Relaxed structures: Pm-3m YZn(110) on Pm-3m LuMg(100)

3 cells of YZn(110) on 4 of LuMg(100), with [1-10] along [011]; the film is strained by +4.4% and −1.6% in the plane and −0.5% along its normal. The learned potential PET-MAD placed the film on the substrate, for up to three pairs of terminations. DFT then relaxed up to 6 Å on each side of the interface, with the rest of the substrate held and the rest of the film rigid, and the same atoms of each slab alone.

The interface (16 Lu, 16 Mg, 15 Y and 15 Zn atoms), relaxed in r2SCAN+rVV10:
62
Lattice="3.7097 3.7097 0 -7.4193 7.4193 0 0 0 40.32" pbc="T T F"
Mg -1.854 5.561 7.42
Mg 1.855 5.561 7.42
Mg -5.564 9.27 7.42
Mg -1.854 9.27 7.42
Lu -3.708 3.709 9.32
Lu 0.001 3.709 9.32
Lu -7.418 7.418 9.32
Lu -3.708 7.418 9.32
Mg -1.853 1.853 11.169
Mg -5.563 5.562 11.169
Mg -1.853 5.562 11.169
Mg -5.563 9.272 11.169
Lu 0 0 12.985
Lu -3.71 3.71 12.985
Lu 0 3.71 12.985
Lu -3.71 7.419 12.985
Mg -1.855 1.855 14.839
Mg 1.855 1.855 14.839
Mg -5.564 5.564 14.839
Mg -1.855 5.564 14.839
Lu -0.015 3.723 16.647
Lu -3.687 7.396 16.673
Lu 0 7.419 16.715
Lu -3.703 11.121 16.712
Mg 1.856 5.562 18.454
Mg -5.559 9.267 18.465
Mg -1.84 9.258 18.54
Mg -1.848 5.556 18.574
Lu 0.099 3.609 20.219
Lu -3.799 7.506 20.278
Lu 3.7 3.717 20.537
Lu 0.048 7.37 20.548
Zn -1.955 9.37 21.937
Zn 1.96 5.456 22.166
Y 1.637 2.068 22.904
Y -0.933 4.638 23.105
Zn -0.307 7.723 23.293
Y -3.372 7.078 23.369
Y 3.41 4.003 25.391
Zn 0.366 3.338 25.51
Zn -2.103 5.803 25.62
Y 0.973 6.44 25.559
Zn -4.691 8.396 25.569
Y -1.552 8.964 25.631
Y 1.569 2.133 28.046
Y -0.904 4.607 28.046
Zn 2.187 5.225 28.046
Y -3.377 7.08 28.046
Zn -0.286 7.698 28.046
Zn -2.759 10.171 28.046
Y 3.425 3.987 30.527
Y 0.952 6.46 30.527
Y -1.521 8.933 30.527
Zn 0.335 3.372 30.553
Zn -2.138 5.845 30.553
Zn -4.611 8.318 30.553
Y 1.571 2.135 32.972
Y -0.902 4.608 32.972
Zn 2.19 5.226 33.006
Y -3.375 7.081 32.972
Zn -0.283 7.699 33.006
Zn -2.756 10.172 33.006

The strained slab of Pm-3m YZn(110) alone (15 Y and 15 Zn atoms), relaxed in r2SCAN+rVV10:
30
Lattice="3.7097 3.7097 0 -7.4193 7.4193 0 0 0 23.04" pbc="T T F"
Y 1.578 2.118 6.592
Y -0.895 4.591 6.592
Zn 2.197 5.21 6.561
Y -3.368 7.064 6.592
Zn -0.276 7.683 6.561
Zn -2.749 10.156 6.561
Zn 0.342 3.356 9.011
Y 3.43 3.969 9.038
Zn -2.131 5.829 9.011
Y 0.957 6.442 9.038
Zn -4.604 8.302 9.011
Y -1.516 8.916 9.038
Y 1.573 2.115 11.519
Y -0.9 4.588 11.519
Zn 2.191 5.206 11.519
Y -3.373 7.061 11.519
Zn -0.282 7.679 11.519
Zn -2.755 10.152 11.519
Zn 0.34 3.353 14.027
Y 3.43 3.968 14.001
Zn -2.133 5.826 14.027
Y 0.957 6.441 14.001
Zn -4.606 8.299 14.027
Y -1.517 8.914 14.001
Y 1.576 2.117 16.446
Y -0.897 4.59 16.446
Y -3.37 7.063 16.446
Zn 2.194 5.207 16.479
Zn -0.279 7.68 16.479
Zn -2.752 10.153 16.479

The interface (16 Lu, 16 Mg, 15 Y and 15 Zn atoms), relaxed in r2SCAN+rVV10:
62
Lattice="3.7097 3.7097 0 -7.4193 7.4193 0 0 0 38.4" pbc="T T F"
Lu 0.003 0.003 6.776
Lu -3.706 3.712 6.776
Lu 0.003 3.712 6.776
Lu -3.706 7.422 6.776
Mg -1.853 1.858 8.6
Mg 1.857 1.858 8.6
Mg -5.562 5.568 8.6
Mg -1.852 5.568 8.6
Lu -0.003 0.002 10.426
Lu -3.712 3.712 10.426
Lu -0.003 3.712 10.426
Lu -3.712 7.421 10.426
Mg -1.855 1.855 12.252
Mg 1.855 1.855 12.252
Mg -5.564 5.564 12.252
Mg -1.855 5.564 12.252
Lu 0 0 14.107
Lu -3.71 3.71 14.107
Lu 0 3.71 14.107
Lu -3.71 7.419 14.107
Mg -1.936 9.193 15.914
Mg 1.894 1.919 15.955
Mg -1.791 5.604 15.955
Mg 1.852 5.562 16.011
Lu -3.861 7.269 17.723
Lu -0.003 3.708 17.843
Lu -3.676 3.855 17.793
Lu -7.275 7.454 17.793
Mg 1.849 5.559 19.331
Mg -2.246 8.884 19.614
Mg 2.035 2.088 19.742
Mg -1.623 5.746 19.742
Zn 0.427 4.138 21.308
Y -0.168 1.064 21.798
Y -2.647 3.543 21.797
Y -4.574 6.557 21.798
Zn -1.808 7.372 22.021
Zn -3.758 9.323 22.021
Y 1.676 2.93 24.178
Zn -3.913 4.779 24.214
Y -0.781 5.388 24.178
Zn -6.352 7.217 24.214
Zn -1.425 2.287 24.284
Y -3.211 7.92 24.487
Y -0.093 1.145 26.765
Y -2.566 3.619 26.765
Zn 0.525 4.237 26.765
Y -5.04 6.092 26.765
Zn -1.948 6.71 26.765
Zn -4.421 9.183 26.765
Y 1.763 2.999 29.247
Y -0.71 5.472 29.247
Y -3.183 7.945 29.247
Zn -1.327 2.384 29.273
Zn -3.8 4.857 29.273
Zn -6.273 7.33 29.273
Y -0.091 1.147 31.692
Y -2.564 3.62 31.692
Zn 0.528 4.238 31.726
Y -5.037 6.093 31.692
Zn -1.946 6.711 31.726
Zn -4.419 9.184 31.726
